Relaxed structures: P-3m1 Sm2O2Se(01-11) on Fd-3m Si(100)

2 cells of Sm2O2Se(01-11) on 4 of Si(100), with [2-1-10] along [011]; the film is strained by −0.5% and −2.2% in the plane and +1.7% along its normal. The learned potential PET-MAD placed the film on the substrate, for up to three pairs of terminations. DFT then relaxed up to 6 Å on each side of the interface, with the rest of the substrate held and the rest of the film rigid, and the same atoms of each slab alone.

The interface (8 H, 24 O, 12 Se, 68 Si and 24 Sm atoms), relaxed in r2SCAN+rVV10:
136
Lattice="3.8403 0 0 0 15.3612 0 0 0 56" pbc="T T F"
H 1.923 1.659 7.393
H 1.923 5.5 7.393
H 1.923 9.34 7.393
H 1.923 13.18 7.393
H 1.915 3.691 8.543
H 1.915 7.531 8.543
H 1.915 11.371 8.543
H 1.915 15.211 8.543
Si 1.92 2.223 8.767
Si 1.92 6.063 8.767
Si 1.92 9.904 8.767
Si 1.92 13.744 8.767
Si 3.839 1.895 10.058
Si 3.839 5.736 10.058
Si 3.839 9.576 10.058
Si 3.839 13.416 10.058
Si 0 3.818 11.414
Si 0 7.658 11.414
Si 0 11.498 11.414
Si 0 15.339 11.414
Si 1.92 0.002 12.77
Si 1.92 3.842 12.77
Si 1.92 7.683 12.77
Si 1.92 11.523 12.77
Si 1.92 1.92 14.125
Si 1.92 5.76 14.125
Si 1.92 9.601 14.125
Si 1.92 13.441 14.125
Si 0 1.92 15.482
Si 0 5.76 15.482
Si 0 9.601 15.482
Si 0 13.441 15.482
Si 0 0 16.84
Si 0 3.84 16.84
Si 0 7.681 16.84
Si 0 11.521 16.84
Si 1.92 0 18.198
Si 1.92 3.84 18.198
Si 1.92 7.681 18.198
Si 1.92 11.521 18.198
Si 1.92 1.92 19.556
Si 1.92 5.76 19.556
Si 1.92 9.601 19.556
Si 1.92 13.441 19.556
Si 0 1.92 20.913
Si 0 5.76 20.913
Si 0 9.601 20.913
Si 0 13.441 20.913
Si 0 0 22.271
Si 0 3.84 22.271
Si 0 7.681 22.271
Si 0 11.521 22.271
Si 1.92 0 23.629
Si 1.92 3.84 23.629
Si 1.92 7.681 23.629
Si 1.92 11.521 23.629
Si 1.92 1.92 24.987
Si 1.92 5.76 24.987
Si 1.92 9.601 24.987
Si 1.92 13.441 24.987
Si 3.827 1.875 26.355
Si 3.84 5.807 26.353
Si 0.013 9.557 26.355
Si 0 13.492 26.352
Si 3.772 3.838 27.61
Si 0.068 11.521 27.609
Si 3.729 0.007 27.834
Si 0.108 7.686 27.831
Si 1.844 3.898 28.957
Si 1.996 11.586 28.958
Si 2.055 7.629 29.292
Si 1.781 15.318 29.291
Si 1.235 2.078 30.282
Si 2.572 9.758 30.288
Si 2.02 5.61 30.502
Si 1.825 13.301 30.499
O 1.046 2.528 31.926
O 2.739 10.211 31.936
Sm 2.935 1.596 32.976
Sm 0.849 9.279 32.976
Sm 0.944 4.818 33.125
Sm 2.835 12.497 33.135
Se 2.818 7.135 33.161
Se 0.963 14.813 33.159
O 2.866 3.703 33.891
O 0.915 11.384 33.896
O 2.866 1.244 35.245
O 0.911 8.924 35.247
Sm 0.944 0.194 35.992
Sm 2.832 7.874 35.992
Se 0.926 5.572 36.098
Se 2.85 13.254 36.101
Sm 2.856 3.294 36.304
Sm 0.92 10.973 36.307
O 0.938 2.238 37.087
O 2.838 9.919 37.088
O 2.847 7.382 38.296
O 0.927 15.062 38.296
Sm 0.925 6.405 39.027
Sm 2.846 14.086 39.027
Se 2.846 4.034 39.227
Se 0.926 11.715 39.227
Sm 0.929 1.658 39.424
Sm 2.849 9.339 39.424
O 2.848 0.685 40.153
O 0.928 8.365 40.153
O 0.927 5.891 41.4
O 2.847 13.572 41.4
Sm 2.846 4.915 42.132
Sm 0.925 12.595 42.132
Se 0.926 2.544 42.331
Se 2.846 10.224 42.331
Sm 2.849 0.167 42.528
Sm 0.929 7.848 42.528
O 2.848 6.875 43.258
O 0.928 14.555 43.258
O 2.846 4.389 44.406
O 0.926 12.069 44.406
Sm 0.925 3.382 45.089
Sm 2.845 11.063 45.089
Se 2.845 1.028 45.265
Se 0.925 8.709 45.265
Sm 2.847 6.414 45.509
Sm 0.927 14.095 45.509
O 0.927 5.408 46.187
O 2.847 13.089 46.187
O 0.926 2.824 47.256
O 2.846 10.504 47.256
Sm 2.844 1.866 47.979
Sm 0.924 9.546 47.979
Sm 0.927 4.834 48.361
Sm 2.847 12.514 48.361
Se 2.846 7.278 48.467
Se 0.925 14.959 48.467
O 2.847 3.856 48.924
O 0.927 11.536 48.924

The strained slab of P-3m1 Sm2O2Se(01-11) alone (24 O, 12 Se and 24 Sm atoms), relaxed in r2SCAN+rVV10:
60
Lattice="3.8403 0 0 0 15.3612 0 0 0 30.24" pbc="T T F"
O 0.908 2.805 6.669
O 2.828 10.485 6.669
Se 2.829 7.06 7.199
Se 0.908 14.741 7.199
Sm 2.829 1.776 7.28
Sm 0.908 9.457 7.28
Sm 0.908 4.81 7.679
Sm 2.829 12.491 7.679
O 2.828 3.805 8.455
O 0.908 11.485 8.455
O 2.829 1.213 9.54
O 0.908 8.894 9.54
Sm 0.909 0.177 10.273
Sm 2.829 7.857 10.273
Se 0.909 5.582 10.508
Se 2.829 13.263 10.508
Sm 2.829 3.261 10.698
Sm 0.909 10.941 10.698
O 0.909 2.197 11.424
O 2.829 9.878 11.424
O 2.829 7.387 12.636
O 0.909 15.068 12.636
Sm 0.907 6.411 13.368
Sm 2.828 14.092 13.368
Se 2.828 4.04 13.567
Se 0.908 11.72 13.567
Sm 0.91 1.664 13.764
Sm 2.831 9.344 13.764
O 2.83 0.69 14.494
O 0.91 8.371 14.494
O 0.909 5.897 15.741
O 2.829 13.577 15.741
Sm 2.828 4.92 16.472
Sm 0.907 12.601 16.472
Se 0.908 2.549 16.671
Se 2.828 10.23 16.671
Sm 2.831 0.173 16.869
Sm 0.91 7.854 16.869
O 2.83 6.88 17.598
O 0.91 14.561 17.598
O 2.828 4.394 18.747
O 0.907 12.075 18.747
Sm 0.907 3.388 19.429
Sm 2.827 11.069 19.429
Se 2.827 1.034 19.606
Se 0.907 8.714 19.606
Sm 2.829 6.42 19.849
Sm 0.908 14.1 19.849
O 0.909 5.414 20.528
O 2.829 13.094 20.528
O 0.908 2.829 21.597
O 2.828 10.51 21.597
Sm 2.826 1.871 22.32
Sm 0.906 9.552 22.32
Sm 0.908 4.839 22.702
Sm 2.829 12.52 22.702
Se 2.828 7.284 22.808
Se 0.907 14.965 22.808
O 2.829 3.861 23.264
O 0.909 11.542 23.264
